Relaxed point defects in Rb2CaC2O6 (R-3m)

Each is one defect in a periodic cell, named by the atoms that it adds and removes. Nearby atoms may have rearranged, and its site needn't be the most stable one. Unless it was free, the lattice is the bulk crystal's, which may come from another functional.

One O vacancy (C12Ca6O35Rb12), relaxed in r2SCAN:
65
Lattice="-2.7486 -7.9344 6.159 8.2457 1.5869 6.159 -24.7372 -1.5869 -6.159" pbc="T T T"
Rb -19.229 -1.572 -2.306
Rb -13.741 -1.595 -2.277
O -24.759 -6.654 -1.386
O -20.855 -3.822 -1.403
O -17.599 -3.815 -1.399
C -16.487 -3.165 -1.382
O -16.496 -1.871 -1.403
O -10.987 -1.896 -1.397
Ca -19.228 -4.765 -0.026
Ca -10.993 -0.011 -0.03
Ca -5.445 -0.008 -0.017
O -21.983 -7.649 1.344
C -21.983 -6.359 1.342
O -20.867 -5.713 1.337
C -13.75 -1.586 1.33
C -8.229 -1.596 1.339
O -7.111 -0.953 1.345
O -1.642 -0.955 1.327
O -14.869 -0.939 1.315
O -12.633 -0.94 1.346
O -9.346 -0.949 1.337
C -16.486 -6.346 1.355
O -17.603 -5.701 1.355
O -15.37 -5.7 1.378
O -12.094 -5.686 1.423
O -13.748 -2.874 1.355
O -8.232 -2.886 1.36
C -2.755 -1.607 1.361
O -3.875 -0.973 1.415
Rb -19.219 -7.95 2.178
Rb -16.484 -3.173 2.248
Rb -10.977 -3.169 2.269
Rb -5.494 -3.191 2.265
Rb -13.735 -4.777 3.888
Rb -8.171 -4.798 3.928
Rb -2.761 -4.772 3.859
Rb 0.01 -0.005 3.878
O -17.643 -6.996 4.748
O -15.406 -7.007 4.779
O -12.084 -7.001 4.777
O -9.848 -7.009 4.764
C -16.519 -6.356 4.775
C -10.964 -6.36 4.778
O -10.959 -5.07 4.771
O -7.12 -2.215 4.791
O -3.857 -2.245 4.778
O -1.624 -2.244 4.76
O 1.648 -2.237 4.772
C -2.741 -1.599 4.775
C 2.765 -1.591 4.77
O 2.765 -0.301 4.756
O -6.44 -7.069 4.896
C -5.289 -6.462 4.905
O -5.349 -5.161 4.902
Ca -2.787 -7.915 6.131
Ca 0.006 -3.18 6.145
Ca -5.474 -3.204 6.158
O -8.241 -6.049 7.513
O -2.746 -6.042 7.493
C -2.738 -4.75 7.527
O -1.616 -4.116 7.531
O 1.637 -4.128 7.523
O 5.502 -1.31 7.525
Rb -5.496 -6.355 8.375
Rb 0.003 -6.358 8.399
